Relaxed structures: P3121 Te(10-10) on P-4m2 AlInP2(001) [zincblende (100)]

5 cells of Te(10-10) on 8 of AlInP2(001), with [0001] along [110]; the film is strained by +1.3% and −4.9% in the plane and +3.8% along its normal. The learned potential PET-MAD placed the film on the substrate, for up to three pairs of terminations. DFT then relaxed up to 6 Å on each side of the interface, with the rest of the substrate held and the rest of the film rigid, and the same atoms of each slab alone.

The strained slab of P3121 Te(10-10) alone (Te90), relaxed in r2SCAN+rVV10:
90
Lattice="3.9996 3.9996 0 -15.9985 15.9985 0 0 0 35.84" pbc="T T F"
Te 1.764 5.102 6.785
Te -1.435 8.303 6.787
Te -4.635 11.502 6.786
Te -7.835 14.701 6.787
Te -11.034 17.901 6.786
Te 1.633 2.498 7.779
Te -1.566 5.7 7.781
Te -4.766 8.898 7.78
Te -7.966 12.097 7.781
Te -11.165 15.297 7.781
Te -0.975 2.438 8.874
Te -4.175 5.638 8.877
Te -7.375 8.838 8.875
Te -10.575 12.037 8.876
Te -13.774 15.236 8.876
Te 3.215 3.444 10.845
Te 0.016 6.644 10.845
Te -3.184 9.844 10.845
Te -6.384 13.043 10.845
Te -9.583 16.243 10.845
Te -0.069 4.015 11.9
Te -3.269 7.215 11.9
Te -6.468 10.415 11.9
Te -9.668 13.614 11.9
Te -12.868 16.814 11.9
Te 0.518 0.762 12.972
Te -2.682 3.962 12.972
Te -5.882 7.161 12.972
Te -9.081 10.361 12.972
Te -12.281 13.561 12.972
Te 1.579 5.042 14.847
Te -1.62 8.242 14.847
Te -4.82 11.441 14.847
Te -8.02 14.641 14.847
Te -11.219 17.841 14.847
Te 1.531 2.416 15.913
Te -1.669 5.615 15.913
Te -4.869 8.815 15.913
Te -8.068 12.015 15.913
Te -11.268 15.214 15.913
Te -1.082 2.362 16.985
Te -4.282 5.562 16.985
Te -7.482 8.761 16.985
Te -10.681 11.961 16.985
Te -13.881 15.161 16.985
Te 3.179 3.442 18.86
Te -0.021 6.642 18.86
Te -3.22 9.841 18.86
Te -6.42 13.041 18.86
Te -9.62 16.241 18.86
Te -0.069 4.015 19.926
Te -3.269 7.215 19.926
Te -6.468 10.415 19.926
Te -9.668 13.614 19.926
Te -12.868 16.814 19.926
Te 0.518 0.762 20.998
Te -2.682 3.962 20.998
Te -5.882 7.161 20.998
Te -9.081 10.361 20.998
Te -12.281 13.561 20.998
Te 1.579 5.042 22.873
Te -1.62 8.242 22.873
Te -4.82 11.441 22.873
Te -8.02 14.641 22.873
Te -11.219 17.841 22.873
Te 1.531 2.416 23.939
Te -1.669 5.615 23.939
Te -4.869 8.815 23.939
Te -8.068 12.015 23.939
Te -11.268 15.214 23.939
Te -1.095 2.335 25.007
Te -4.295 5.535 25.007
Te -7.495 8.735 25.007
Te -10.695 11.934 25.007
Te -13.894 15.134 25.007
Te 3.072 3.314 26.977
Te -0.128 6.514 26.977
Te -3.327 9.714 26.977
Te -6.527 12.914 26.977
Te -9.726 16.113 26.977
Te -0.2 3.914 28.123
Te -3.4 7.113 28.123
Te -6.599 10.313 28.123
Te -9.799 13.513 28.123
Te -12.999 16.712 28.123
Te 0.409 0.569 29.097
Te -2.791 3.769 29.097
Te -5.99 6.968 29.097
Te -9.19 10.168 29.097
Te -12.39 13.368 29.097
